Relaxed point defects in GaAl7O12 (R-3)

Each is one defect in a periodic cell, named by the atoms that it adds and removes. Nearby atoms may have rearranged, and its site needn't be the most stable one. Unless it was free, the lattice is the bulk crystal's, which may come from another functional.

Fe in place of one Al atom (Al27FeGa4O48, charge +3, atomic moments summing to 3.8 μB), loosely relaxed in r2SCAN:
80
Lattice="-4.7878 -8.2928 0 -9.5756 0 0 0 -5.5285 -8.7039" pbc="T T T"
Al -11.945 -12.429 -8.458
Al -7.201 -12.427 -8.463
Al -9.592 -8.301 -8.465
Al -4.772 -8.29 -8.464
O -8.822 -9.777 -7.656
O -13.607 -12.281 -7.644
O -8.847 -12.342 -7.634
O -6.251 -11.068 -7.601
O -11.066 -11.019 -7.649
O -4.078 -9.775 -7.596
O -11.232 -8.175 -7.606
O -6.423 -8.172 -7.624
O -8.601 -6.975 -7.618
O -3.857 -6.919 -7.618
O -6.436 -5.634 -7.593
O -1.717 -5.642 -7.646
Al -7.175 -9.665 -6.871
Al -11.988 -9.663 -6.783
Ga -9.576 -5.54 -6.829
Al -4.77 -5.541 -6.775
Al -4.778 -11.076 -6.293
Al -7.147 -6.882 -6.286
Al -2.402 -6.919 -6.293
Ga -9.616 -11.058 -6.244
O -12.701 -10.947 -5.457
O -7.928 -8.433 -5.467
O -3.331 -5.54 -5.456
O -7.834 -10.941 -5.432
O -10.523 -9.622 -5.406
O -5.724 -9.64 -5.448
O -3.124 -8.412 -5.438
O -10.348 -6.79 -5.407
O -5.517 -6.823 -5.429
O -8.093 -5.555 -5.407
O -5.546 -4.315 -5.408
O -0.734 -4.219 -5.396
Al -4.741 -8.275 -4.59
Al -9.604 -8.24 -4.588
Al -7.204 -4.155 -4.584
Al -2.392 -4.214 -4.598
Fe -7.16 -9.667 -4.178
Al -11.969 -9.66 -4.112
Al -9.572 -5.513 -4.112
Al -4.805 -5.546 -4.108
O -13.644 -9.571 -3.304
O -8.761 -9.543 -3.338
O -6.326 -8.302 -3.341
O -8.857 -7.023 -3.27
O -4.044 -7.028 -3.278
O -11.225 -5.384 -3.251
O -3.809 -4.189 -3.291
O -8.652 -4.141 -3.26
O -6.5 -2.876 -3.283
O -1.658 -2.803 -3.301
O -11.012 -8.305 -3.234
O -6.45 -5.421 -3.245
Ga -4.793 -2.8 -2.457
Al -11.955 -6.899 -2.423
Al -7.231 -6.878 -2.401
Al -9.536 -2.759 -2.405
Al -9.596 -8.235 -1.883
Al -7.199 -4.157 -1.922
Al -2.407 -4.193 -1.888
Ga -4.745 -8.29 -1.824
O -12.615 -8.186 -1.056
O -7.923 -8.191 -1.12
O -10.509 -6.877 -1.081
O -5.766 -6.881 -1.086
O -3.151 -5.661 -1.094
O -7.935 -5.644 -1.082
O -10.315 -4.023 -1.112
O -5.555 -4.046 -1.053
O -8.108 -2.759 -1.1
O -3.295 -2.793 -1.071
O -5.493 -1.466 -1.069
O -0.759 -1.538 -1.08
Al -9.58 -5.512 -0.241
Al -4.795 -5.523 -0.242
Al -7.16 -1.411 -0.238
Al -2.413 -1.385 -0.244

Fe in place of one Al atom (Al27FeGa4O48, charge -3, atomic moments summing to 2.1 μB), loosely relaxed in r2SCAN:
80
Lattice="-4.7878 -8.2928 0 -9.5756 0 0 0 -5.5285 -8.7039" pbc="T T T"
Al -11.939 -12.444 -8.463
Al -7.19 -12.432 -8.457
Al -9.615 -8.283 -8.486
Al -4.807 -8.297 -8.52
O -9.063 -9.776 -7.777
O -11.105 -11.061 -7.651
O -6.369 -8.001 -7.662
O -8.628 -6.952 -7.65
O -8.847 -12.36 -7.648
O -13.551 -12.32 -7.646
O -6.118 -11.292 -7.604
O -4.071 -9.782 -7.606
O -11.253 -8.182 -7.576
O -3.862 -6.912 -7.61
O -1.71 -5.676 -7.639
O -6.448 -5.582 -7.576
Fe -7.245 -9.746 -6.922
Al -11.984 -9.71 -6.78
Ga -9.561 -5.519 -6.822
Al -4.793 -5.527 -6.77
Al -4.854 -11.017 -6.268
Al -7.15 -6.988 -6.298
Al -2.403 -6.942 -6.288
Ga -9.431 -10.982 -6.226
O -12.72 -10.958 -5.478
O -3.303 -5.561 -5.471
O -10.54 -9.626 -5.397
O -3.135 -8.416 -5.428
O -7.938 -8.314 -5.367
O -10.338 -6.813 -5.407
O -5.498 -6.807 -5.425
O -8.07 -5.559 -5.408
O -5.517 -4.296 -5.4
O -0.706 -4.262 -5.382
O -5.626 -9.689 -5.316
O -7.877 -11.063 -5.194
Al -9.552 -8.258 -4.571
Al -4.782 -8.3 -4.566
Al -7.2 -4.144 -4.603
Al -2.356 -4.24 -4.528
Al -7.144 -9.668 -4.193
Al -11.998 -9.662 -4.122
Al -4.787 -5.569 -4.119
Al -9.548 -5.537 -4.118
O -13.628 -9.596 -3.253
O -8.733 -9.35 -3.276
O -11.042 -8.297 -3.253
O -6.256 -8.261 -3.278
O -4.004 -7.049 -3.302
O -11.174 -5.469 -3.266
O -8.673 -4.186 -3.254
O -6.678 -2.892 -3.302
O -8.851 -6.956 -3.217
O -6.435 -5.416 -3.245
O -3.728 -4.411 -3.24
O -1.662 -2.883 -3.204
Ga -4.772 -2.754 -2.667
Al -11.947 -6.907 -2.418
Al -7.186 -6.905 -2.418
Al -9.583 -2.809 -2.429
Al -9.556 -8.285 -1.929
Ga -4.782 -8.316 -1.879
Al -7.177 -4.145 -1.907
Al -2.417 -4.143 -1.909
O -12.635 -8.188 -1.07
O -7.898 -8.177 -1.081
O -10.495 -6.905 -1.089
O -5.731 -6.888 -1.098
O -3.123 -5.672 -1.089
O -7.922 -5.649 -1.077
O -10.34 -4.054 -1.142
O -8.128 -2.753 -1.104
O -5.507 -1.405 -1.051
O -5.597 -4.092 -0.973
O -3.271 -2.806 -0.985
O -0.775 -1.548 -1.045
Al -9.612 -5.511 -0.243
Al -4.785 -5.547 -0.202
Al -7.142 -1.391 -0.229
Al -2.435 -1.393 -0.216

Fe in place of one Al atom (Al27FeGa4O48, charge -2, atomic moments summing to 2.9 μB), loosely relaxed in r2SCAN:
80
Lattice="-4.7878 -8.2928 0 -9.5756 0 0 0 -5.5285 -8.7039" pbc="T T T"
Al -11.949 -12.434 -8.475
Al -7.182 -12.41 -8.468
Al -9.579 -8.328 -8.473
Al -4.802 -8.284 -8.476
O -8.858 -12.384 -7.689
O -8.801 -9.784 -7.659
O -4.029 -9.774 -7.665
O -8.636 -6.929 -7.692
O -1.721 -5.646 -7.651
O -13.596 -12.272 -7.637
O -6.245 -11.052 -7.607
O -11.066 -11.044 -7.638
O -11.232 -8.174 -7.603
O -6.448 -8.169 -7.63
O -3.861 -6.922 -7.622
O -6.459 -5.625 -7.592
Al -11.986 -9.664 -6.776
Ga -9.581 -5.531 -6.825
Al -4.78 -5.541 -6.777
Al -7.168 -9.66 -6.663
Al -4.787 -11.044 -6.291
Al -7.168 -6.908 -6.292
Al -2.409 -6.921 -6.269
Ga -9.576 -11.055 -6.222
O -5.614 -9.638 -5.568
O -7.991 -8.328 -5.574
O -12.693 -10.955 -5.471
O -7.873 -11.021 -5.517
O -5.509 -6.797 -5.458
O -3.315 -5.517 -5.471
O -10.556 -9.618 -5.428
O -3.15 -8.406 -5.45
O -10.339 -6.814 -5.416
O -8.086 -5.541 -5.416
O -5.557 -4.32 -5.419
O -0.713 -4.243 -5.422
Al -9.519 -8.297 -4.593
Al -4.851 -8.324 -4.583
Al -7.204 -4.148 -4.584
Al -2.369 -4.102 -4.571
Al -11.987 -9.635 -4.12
Al -4.782 -5.56 -4.125
Al -9.59 -5.536 -4.118
Fe -7.155 -9.679 -3.915
O -13.637 -9.602 -3.304
O -8.851 -7 -3.265
O -3.977 -6.982 -3.312
O -11.218 -5.479 -3.267
O -8.638 -4.178 -3.263
O -3.831 -4.206 -3.291
O -6.53 -2.877 -3.296
O -9.042 -9.472 -3.233
O -11.103 -8.273 -3.243
O -6.139 -8.071 -3.237
O -6.434 -5.385 -3.242
O -1.566 -3.106 -3.19
Ga -4.782 -2.769 -2.496
Al -11.967 -6.903 -2.433
Al -7.197 -6.892 -2.43
Al -9.569 -2.784 -2.438
Al -9.609 -8.29 -1.935
Ga -4.796 -8.268 -1.885
Al -7.19 -4.153 -1.936
Al -2.347 -4.176 -1.926
O -12.652 -8.173 -1.058
O -7.91 -8.181 -1.117
O -10.502 -6.902 -1.079
O -7.921 -5.642 -1.094
O -3.128 -5.646 -1.099
O -5.552 -4.033 -1.064
O -8.11 -2.762 -1.12
O -3.298 -2.789 -1.068
O -0.761 -1.559 -1.076
O -5.736 -6.836 -1.019
O -10.287 -4.075 -1.038
O -5.537 -1.455 -1.015
Al -2.416 -1.386 -0.255
Al -9.559 -5.54 -0.215
Al -4.78 -5.491 -0.225
Al -7.183 -1.403 -0.23

Fe in place of one Al atom (Al27FeGa4O48, atomic moments summing to 1 μB), loosely relaxed in r2SCAN:
80
Lattice="-4.7878 -8.2928 0 -9.5756 0 0 0 -5.5285 -8.7039" pbc="T T T"
Al -11.948 -12.433 -8.474
Al -7.199 -12.42 -8.474
Al -9.584 -8.314 -8.474
Al -4.789 -8.291 -8.472
O -8.854 -12.354 -7.651
O -11.064 -11.032 -7.651
O -8.813 -9.779 -7.652
O -13.602 -12.271 -7.644
O -6.254 -11.061 -7.601
O -4.062 -9.774 -7.617
O -11.233 -8.176 -7.601
O -6.437 -8.179 -7.616
O -8.617 -6.961 -7.643
O -3.869 -6.92 -7.616
O -6.455 -5.637 -7.601
O -1.724 -5.642 -7.645
Al -11.979 -9.667 -6.779
Al -7.173 -9.67 -6.779
Ga -9.578 -5.527 -6.843
Al -4.791 -5.538 -6.779
Al -4.782 -11.028 -6.286
Al -7.161 -6.93 -6.287
Al -2.423 -6.919 -6.287
Ga -9.576 -11.056 -6.227
O -12.698 -10.945 -5.46
O -7.919 -8.41 -5.46
O -3.325 -5.523 -5.46
O -7.856 -10.943 -5.416
O -5.712 -9.66 -5.444
O -10.535 -9.624 -5.417
O -3.142 -8.408 -5.444
O -10.346 -6.827 -5.431
O -5.513 -6.809 -5.443
O -8.069 -5.545 -5.43
O -5.55 -4.311 -5.416
O -0.741 -4.211 -5.431
Al -9.566 -8.269 -4.579
Al -4.789 -8.292 -4.585
Al -2.382 -4.167 -4.58
Al -7.208 -4.146 -4.579
Fe -9.577 -5.528 -4.16
Al -11.982 -9.656 -4.12
Al -7.162 -9.672 -4.119
Al -4.798 -5.546 -4.119
O -13.639 -9.585 -3.297
O -8.815 -9.514 -3.286
O -6.274 -8.273 -3.296
O -8.829 -7.052 -3.264
O -4.029 -7.014 -3.298
O -11.27 -5.413 -3.263
O -3.835 -4.194 -3.287
O -8.63 -4.117 -3.262
O -6.505 -2.872 -3.287
O -11.042 -8.297 -3.247
O -6.446 -5.411 -3.247
O -1.667 -2.873 -3.248
Ga -4.789 -2.764 -2.476
Al -11.961 -6.908 -2.428
Al -7.19 -6.902 -2.428
Al -9.58 -2.772 -2.429
Al -9.579 -8.283 -1.922
Ga -4.788 -8.292 -1.878
Al -7.19 -4.153 -1.922
Al -2.385 -4.148 -1.922
O -12.645 -8.178 -1.063
O -7.911 -8.184 -1.104
O -10.501 -6.899 -1.092
O -5.748 -6.861 -1.064
O -7.928 -5.643 -1.093
O -3.133 -5.643 -1.105
O -10.303 -4.043 -1.092
O -5.551 -4.042 -1.054
O -8.11 -2.758 -1.105
O -3.302 -2.784 -1.054
O -5.515 -1.467 -1.054
O -0.761 -1.546 -1.064
Al -9.577 -5.528 -0.239
Al -4.781 -5.508 -0.237
Al -7.171 -1.399 -0.237
Al -2.416 -1.384 -0.237

Fe in place of one Al atom (Al27FeGa4O48, charge +2, atomic moments summing to 2.9 μB), loosely relaxed in r2SCAN:
80
Lattice="-4.7878 -8.2928 0 -9.5756 0 0 0 -5.5285 -8.7039" pbc="T T T"
Al -11.947 -12.435 -8.454
Al -7.202 -12.43 -8.463
Al -9.59 -8.302 -8.466
Al -4.776 -8.294 -8.464
O -11.07 -11.02 -7.651
O -8.825 -9.778 -7.656
O -13.611 -12.284 -7.643
O -8.848 -12.341 -7.633
O -6.255 -11.071 -7.602
O -4.079 -9.779 -7.598
O -11.232 -8.176 -7.604
O -6.426 -8.173 -7.617
O -8.604 -6.976 -7.619
O -3.863 -6.923 -7.619
O -6.439 -5.637 -7.599
O -1.72 -5.643 -7.647
Al -7.175 -9.666 -6.877
Al -11.992 -9.662 -6.781
Ga -9.576 -5.54 -6.83
Al -4.775 -5.54 -6.781
Al -4.769 -11.081 -6.297
Al -7.143 -6.881 -6.292
Al -2.404 -6.919 -6.295
Ga -9.618 -11.058 -6.248
O -12.699 -10.944 -5.452
O -7.929 -8.433 -5.466
O -3.329 -5.537 -5.458
O -7.832 -10.941 -5.433
O -10.52 -9.623 -5.403
O -5.722 -9.639 -5.448
O -3.122 -8.409 -5.441
O -10.347 -6.79 -5.407
O -5.516 -6.823 -5.424
O -8.09 -5.554 -5.404
O -5.542 -4.314 -5.41
O -0.733 -4.217 -5.397
Al -4.735 -8.272 -4.589
Al -9.61 -8.241 -4.587
Al -7.202 -4.15 -4.586
Al -2.389 -4.214 -4.598
Fe -7.16 -9.667 -4.18
Al -11.975 -9.669 -4.117
Al -9.569 -5.514 -4.116
Al -4.807 -5.545 -4.112
O -13.647 -9.569 -3.298
O -8.761 -9.545 -3.338
O -6.329 -8.301 -3.342
O -8.859 -7.028 -3.267
O -4.045 -7.025 -3.281
O -11.225 -5.385 -3.251
O -3.809 -4.188 -3.292
O -8.653 -4.146 -3.259
O -6.498 -2.879 -3.284
O -1.658 -2.805 -3.301
O -11.016 -8.308 -3.236
O -6.452 -5.422 -3.243
Al -11.957 -6.9 -2.418
Al -7.232 -6.876 -2.398
Al -9.534 -2.759 -2.403
Ga -4.796 -2.799 -2.448
Al -9.598 -8.236 -1.878
Al -7.194 -4.154 -1.924
Al -2.407 -4.191 -1.884
Ga -4.74 -8.292 -1.824
O -12.614 -8.182 -1.053
O -7.921 -8.19 -1.121
O -10.508 -6.874 -1.082
O -5.762 -6.879 -1.087
O -3.149 -5.662 -1.098
O -7.933 -5.64 -1.083
O -10.313 -4.021 -1.113
O -8.104 -2.754 -1.099
O -3.292 -2.792 -1.071
O -5.49 -1.466 -1.076
O -0.76 -1.535 -1.079
O -5.553 -4.048 -1.048
Al -9.583 -5.51 -0.241
Al -4.792 -5.521 -0.24
Al -7.151 -1.404 -0.237
Al -2.416 -1.385 -0.24

Cr in place of one Ga atom (Al28CrGa3O48, charge +3), loosely relaxed in r2SCAN:
80
Lattice="-4.7878 -8.2928 0 -9.5756 0 0 0 -5.5285 -8.7039" pbc="T T T"
Al -11.873 -12.465 -8.52
Al -7.209 -12.346 -8.52
Al -9.642 -8.364 -8.519
Al -4.789 -8.295 -8.479
O -8.828 -12.35 -7.658
O -11.068 -11.059 -7.658
O -8.829 -9.763 -7.658
O -13.625 -12.487 -7.577
O -6.226 -11.06 -7.596
O -4.072 -9.834 -7.63
O -11.249 -8.157 -7.598
O -6.477 -8.144 -7.63
O -3.812 -6.906 -7.629
O -8.785 -6.836 -7.573
O -6.462 -5.666 -7.598
O -1.52 -5.555 -7.574
Al -11.98 -9.705 -6.782
Al -7.201 -9.653 -6.783
Cr -9.575 -5.529 -6.788
Al -4.758 -5.526 -6.783
Ga -9.574 -11.06 -6.225
Al -4.832 -10.965 -6.239
Al -2.452 -6.999 -6.239
Al -7.081 -6.921 -6.24
O -12.724 -10.99 -5.497
O -7.938 -8.37 -5.496
O -3.274 -5.529 -5.499
O -7.848 -10.936 -5.426
O -10.546 -9.626 -5.428
O -5.738 -9.629 -5.437
O -3.158 -8.453 -5.438
O -10.328 -6.77 -5.446
O -5.469 -6.806 -5.437
O -8.127 -5.565 -5.44
O -5.542 -4.326 -5.427
O -0.691 -4.261 -5.444
Al -9.557 -8.295 -4.585
Al -4.788 -8.295 -4.558
Al -2.402 -4.166 -4.586
Al -7.191 -4.132 -4.585
Al -11.981 -9.653 -4.109
Al -7.154 -9.679 -4.109
Al -4.802 -5.555 -4.109
Al -9.572 -5.532 -4.03
O -13.643 -9.596 -3.291
O -8.8 -9.506 -3.292
O -11.031 -8.289 -3.27
O -6.275 -8.269 -3.29
O -8.842 -7.02 -3.269
O -4.019 -7.02 -3.292
O -11.23 -5.425 -3.271
O -6.459 -5.415 -3.268
O -8.654 -4.15 -3.269
O -3.829 -4.216 -3.293
O -6.52 -2.872 -3.293
O -1.659 -2.891 -3.27
Ga -4.787 -2.767 -2.51
Al -11.956 -6.917 -2.448
Al -7.187 -6.902 -2.448
Al -9.584 -2.775 -2.448
Al -9.548 -8.278 -1.935
Ga -4.787 -8.296 -1.877
Al -2.39 -4.182 -1.935
Al -7.21 -4.135 -1.935
O -7.868 -8.181 -1.07
O -10.485 -6.909 -1.107
O -3.145 -5.686 -1.072
O -7.927 -5.632 -1.107
O -10.313 -4.054 -1.106
O -5.582 -4.007 -1.069
O -3.318 -2.836 -1.07
O -8.135 -2.73 -1.072
O -5.463 -1.461 -1.07
O -12.644 -8.207 -1.037
O -5.722 -6.852 -1.035
O -0.782 -1.534 -1.036
Al -4.812 -5.439 -0.304
Al -2.461 -1.454 -0.305
Al -7.091 -1.409 -0.305
Al -9.576 -5.531 -0.245

Cr in place of one Ga atom (Al28CrGa3O48, charge +1, atomic moments summing to 1.8 μB), loosely relaxed in r2SCAN:
80
Lattice="-4.7878 -8.2928 0 -9.5756 0 0 0 -5.5285 -8.7039" pbc="T T T"
Al -11.934 -12.455 -8.477
Al -7.195 -12.408 -8.477
Al -9.604 -8.329 -8.476
Al -4.791 -8.3 -8.475
O -13.619 -12.351 -7.623
O -8.844 -12.36 -7.646
O -11.068 -11.051 -7.646
O -6.248 -11.064 -7.595
O -8.821 -9.779 -7.647
O -4.068 -9.806 -7.62
O -11.243 -8.179 -7.595
O -6.456 -8.173 -7.619
O -8.673 -6.92 -7.623
O -3.847 -6.921 -7.62
O -6.454 -5.654 -7.596
O -1.65 -5.624 -7.623
Al -11.985 -9.688 -6.777
Al -7.183 -9.671 -6.777
Cr -9.58 -5.535 -6.758
Al -4.78 -5.543 -6.778
Al -4.804 -11.025 -6.274
Al -2.427 -6.952 -6.273
Al -7.141 -6.928 -6.274
Ga -9.577 -11.065 -6.225
O -12.71 -10.968 -5.467
O -7.926 -8.403 -5.467
O -3.309 -5.534 -5.469
O -7.855 -10.949 -5.415
O -5.72 -9.663 -5.439
O -10.541 -9.632 -5.417
O -3.146 -8.427 -5.439
O -10.33 -6.798 -5.424
O -5.505 -6.815 -5.438
O -8.11 -5.558 -5.426
O -5.55 -4.324 -5.415
O -0.719 -4.256 -5.426
Al -9.562 -8.294 -4.58
Al -4.791 -8.301 -4.574
Al -2.398 -4.173 -4.579
Al -7.2 -4.144 -4.58
Al -11.986 -9.661 -4.113
Al -7.159 -9.681 -4.113
Al -4.802 -5.56 -4.113
Al -9.577 -5.537 -4.054
O -13.642 -9.6 -3.293
O -8.81 -9.515 -3.284
O -11.036 -8.297 -3.26
O -6.279 -8.278 -3.293
O -8.846 -7.021 -3.261
O -4.027 -7.023 -3.293
O -11.23 -5.429 -3.263
O -6.459 -5.418 -3.258
O -8.659 -4.159 -3.262
O -3.833 -4.211 -3.285
O -6.516 -2.882 -3.286
O -1.665 -2.893 -3.259
Ga -4.791 -2.772 -2.483
Al -11.963 -6.92 -2.425
Al -7.188 -6.909 -2.425
Al -9.585 -2.779 -2.424
Al -9.568 -8.287 -1.92
Ga -4.79 -8.301 -1.872
Al -7.202 -4.155 -1.92
Al -2.388 -4.17 -1.921
O -12.64 -8.193 -1.064
O -7.897 -8.191 -1.085
O -10.496 -6.91 -1.091
O -5.747 -6.861 -1.064
O -3.14 -5.667 -1.088
O -7.931 -5.647 -1.091
O -10.309 -4.056 -1.09
O -5.563 -4.04 -1.058
O -8.121 -2.755 -1.087
O -3.307 -2.808 -1.058
O -0.771 -1.557 -1.062
O -5.502 -1.472 -1.058
Al -4.797 -5.501 -0.252
Al -7.151 -1.402 -0.251
Al -2.425 -1.415 -0.252
Al -9.579 -5.536 -0.234

Cr in place of one Ga atom (Al28CrGa3O48, charge -1, atomic moments summing to 3.5 μB), loosely relaxed in r2SCAN:
80
Lattice="-4.7878 -8.2928 0 -9.5756 0 0 0 -5.5285 -8.7039" pbc="T T T"
Al -11.95 -12.418 -8.467
Al -7.187 -12.43 -8.467
Al -9.578 -8.32 -8.472
Al -4.788 -8.28 -8.474
O -8.854 -12.358 -7.652
O -13.533 -12.103 -7.68
O -11.044 -11.018 -7.653
O -8.801 -9.791 -7.655
O -8.562 -7.045 -7.678
O -1.794 -5.667 -7.675
O -6.256 -11.058 -7.607
O -4.062 -9.715 -7.619
O -11.225 -8.184 -7.597
O -6.42 -8.191 -7.62
O -3.88 -6.926 -7.62
O -6.451 -5.634 -7.607
Cr -9.566 -5.533 -6.859
Al -11.993 -9.664 -6.781
Al -7.161 -9.668 -6.783
Al -4.786 -5.553 -6.784
Al -4.78 -11.069 -6.303
Al -7.189 -6.919 -6.296
Al -2.371 -6.911 -6.272
Ga -9.577 -11.06 -6.232
O -12.696 -10.945 -5.453
O -7.921 -8.419 -5.456
O -3.33 -5.524 -5.461
O -7.859 -10.944 -5.418
O -5.709 -9.672 -5.445
O -10.536 -9.639 -5.408
O -3.141 -8.414 -5.439
O -5.519 -6.817 -5.445
O -8.069 -5.57 -5.396
O -5.551 -4.317 -5.421
O -0.742 -4.21 -5.393
O -10.419 -6.875 -5.274
Al -9.575 -8.29 -4.57
Al -4.787 -8.299 -4.595
Al -7.212 -4.162 -4.595
Al -2.379 -4.165 -4.593
Al -9.592 -5.554 -4.168
Al -11.986 -9.664 -4.119
Al -7.157 -9.673 -4.126
Al -4.795 -5.553 -4.128
O -13.642 -9.595 -3.297
O -8.815 -9.518 -3.293
O -6.274 -8.274 -3.298
O -8.85 -7.022 -3.255
O -4.024 -7.019 -3.303
O -11.226 -5.402 -3.259
O -8.655 -4.173 -3.277
O -3.833 -4.191 -3.304
O -6.507 -2.89 -3.298
O -11.054 -8.334 -3.2
O -6.438 -5.423 -3.246
O -1.666 -2.866 -3.244
Ga -4.79 -2.769 -2.479
Al -11.957 -6.896 -2.43
Al -7.2 -6.913 -2.426
Al -9.566 -2.788 -2.434
Al -9.585 -8.279 -1.925
Ga -4.787 -8.295 -1.867
Al -7.189 -4.168 -1.943
Al -2.37 -4.145 -1.942
O -12.646 -8.171 -1.057
O -7.918 -8.188 -1.123
O -10.497 -6.895 -1.088
O -5.744 -6.858 -1.066
O -7.925 -5.648 -1.095
O -3.12 -5.624 -1.147
O -10.293 -4.047 -1.095
O -5.547 -4.043 -1.07
O -8.099 -2.774 -1.138
O -3.296 -2.783 -1.07
O -0.759 -1.557 -1.068
O -5.511 -1.472 -1.056
Al -9.568 -5.53 -0.236
Al -4.754 -5.491 -0.24
Al -7.174 -1.411 -0.24
Al -2.422 -1.384 -0.231

Cr in place of one Ga atom (Al28CrGa3O48, charge -3, atomic moments summing to 3.5 μB), loosely relaxed in r2SCAN:
80
Lattice="-4.7878 -8.2928 0 -9.5756 0 0 0 -5.5285 -8.7039" pbc="T T T"
Al -4.783 -8.305 -8.619
Al -11.952 -12.441 -8.466
Al -7.21 -12.426 -8.47
Al -9.564 -8.322 -8.463
O -13.595 -12.222 -7.68
O -8.504 -7.082 -7.685
O -1.83 -5.656 -7.686
O -8.866 -12.353 -7.634
O -6.273 -11.091 -7.563
O -11.058 -11.037 -7.632
O -8.809 -9.805 -7.633
O -4.069 -9.772 -7.627
O -11.204 -8.187 -7.572
O -6.377 -8.199 -7.627
O -3.885 -6.949 -7.626
O -6.455 -5.616 -7.571
Cr -9.588 -5.538 -6.857
Al -12.006 -9.673 -6.792
Al -7.152 -9.645 -6.788
Al -4.775 -5.564 -6.789
Al -4.81 -11.075 -6.291
Al -7.179 -6.896 -6.315
Al -2.393 -6.921 -6.32
Ga -9.572 -11.056 -6.155
O -12.717 -10.944 -5.512
O -7.897 -8.391 -5.509
O -3.314 -5.548 -5.507
O -7.835 -10.942 -5.391
O -5.708 -9.656 -5.439
O -10.542 -9.599 -5.403
O -3.147 -8.407 -5.447
O -10.348 -6.812 -5.423
O -5.51 -6.815 -5.442
O -8.045 -5.548 -5.379
O -5.555 -4.331 -5.396
O -0.738 -4.141 -5.297
Al -4.791 -8.295 -4.59
Al -9.533 -8.221 -4.582
Al -2.371 -4.205 -4.558
Al -7.245 -4.139 -4.572
Al -9.575 -5.502 -4.162
Al -7.14 -9.651 -4.111
Al -12.012 -9.645 -4.12
Al -4.79 -5.586 -4.114
O -13.686 -9.588 -3.307
O -8.658 -9.195 -3.304
O -6.247 -8.233 -3.302
O -4.006 -7.065 -3.303
O -8.856 -6.909 -3.269
O -11.142 -5.465 -3.25
O -3.651 -4.504 -3.286
O -6.842 -2.882 -3.302
O -11.047 -8.297 -3.246
O -6.431 -5.415 -3.231
O -8.717 -4.205 -3.239
O -1.685 -2.854 -3.202
Ga -4.784 -2.761 -2.947
Al -11.936 -6.887 -2.426
Al -7.225 -6.894 -2.433
Al -9.573 -2.807 -2.424
Al -9.577 -8.318 -1.93
Ga -4.787 -8.295 -1.869
Al -7.162 -4.139 -1.93
Al -2.417 -4.14 -1.914
O -12.642 -8.191 -1.061
O -7.916 -8.157 -1.107
O -10.489 -6.911 -1.072
O -5.749 -6.866 -1.06
O -3.108 -5.668 -1.088
O -7.929 -5.64 -1.07
O -10.312 -4.056 -1.064
O -8.131 -2.786 -1.109
O -5.604 -4.103 -0.989
O -3.229 -2.812 -0.976
O -0.754 -1.546 -1.05
O -5.528 -1.402 -0.995
Al -9.579 -5.536 -0.218
Al -4.779 -5.505 -0.231
Al -7.155 -1.433 -0.24
Al -2.43 -1.383 -0.24

Cr in place of one Ga atom (Al28CrGa3O48, charge -2, atomic moments summing to 4.1 μB), loosely relaxed in r2SCAN:
80
Lattice="-4.7878 -8.2928 0 -9.5756 0 0 0 -5.5285 -8.7039" pbc="T T T"
Al -11.94 -12.428 -8.456
Al -7.209 -12.42 -8.456
Al -9.579 -8.331 -8.457
Al -4.787 -8.294 -8.471
O -13.494 -12.048 -7.661
O -8.473 -7.177 -7.661
O -1.971 -5.659 -7.659
O -8.883 -12.356 -7.649
O -6.258 -11.058 -7.599
O -11.046 -11.012 -7.649
O -8.798 -9.81 -7.65
O -4.057 -9.711 -7.618
O -11.234 -8.186 -7.599
O -6.38 -8.217 -7.615
O -3.922 -6.953 -7.616
O -6.444 -5.638 -7.6
Cr -9.569 -5.535 -7.313
Al -12.004 -9.658 -6.775
Al -7.148 -9.657 -6.775
Al -4.786 -5.57 -6.774
Al -4.787 -11.115 -6.276
Al -7.227 -6.886 -6.277
Al -2.345 -6.884 -6.277
Ga -9.574 -11.059 -6.229
O -12.689 -10.932 -5.44
O -7.86 -10.947 -5.408
O -5.701 -9.675 -5.429
O -10.532 -9.632 -5.41
O -7.906 -8.427 -5.441
O -3.135 -8.399 -5.43
O -5.524 -6.816 -5.428
O -3.342 -5.528 -5.44
O -5.544 -4.31 -5.41
O -10.381 -6.86 -5.329
O -8.024 -5.565 -5.332
O -0.747 -4.171 -5.332
Al -9.57 -8.269 -4.585
Al -4.786 -8.296 -4.579
Al -7.207 -4.159 -4.587
Al -2.372 -4.168 -4.585
Al -9.576 -5.531 -4.272
Al -11.986 -9.656 -4.119
Al -7.155 -9.672 -4.12
Al -4.797 -5.556 -4.119
O -13.638 -9.59 -3.284
O -8.82 -9.518 -3.298
O -6.272 -8.275 -3.284
O -8.858 -7.017 -3.267
O -4.027 -7.018 -3.285
O -11.222 -5.408 -3.265
O -8.646 -4.167 -3.266
O -3.83 -4.19 -3.298
O -6.5 -2.883 -3.299
O -11.052 -8.32 -3.216
O -6.422 -5.416 -3.217
O -1.676 -2.855 -3.216
Ga -4.788 -2.767 -2.477
Al -11.953 -6.89 -2.431
Al -7.21 -6.912 -2.432
Al -9.563 -2.793 -2.432
Al -9.591 -8.273 -1.942
Al -7.193 -4.175 -1.943
Al -2.365 -4.146 -1.943
Ga -4.787 -8.295 -1.809
O -12.613 -8.183 -1.058
O -7.934 -8.189 -1.148
O -10.496 -6.893 -1.087
O -5.761 -6.837 -1.059
O -7.935 -5.65 -1.088
O -3.12 -5.623 -1.148
O -10.294 -4.054 -1.086
O -5.548 -4.043 -1.069
O -8.095 -2.782 -1.149
O -3.303 -2.788 -1.068
O -0.775 -1.576 -1.059
O -5.511 -1.472 -1.069
Al -9.575 -5.532 -0.229
Al -4.752 -5.48 -0.224
Al -7.155 -1.442 -0.224
Al -2.454 -1.377 -0.222
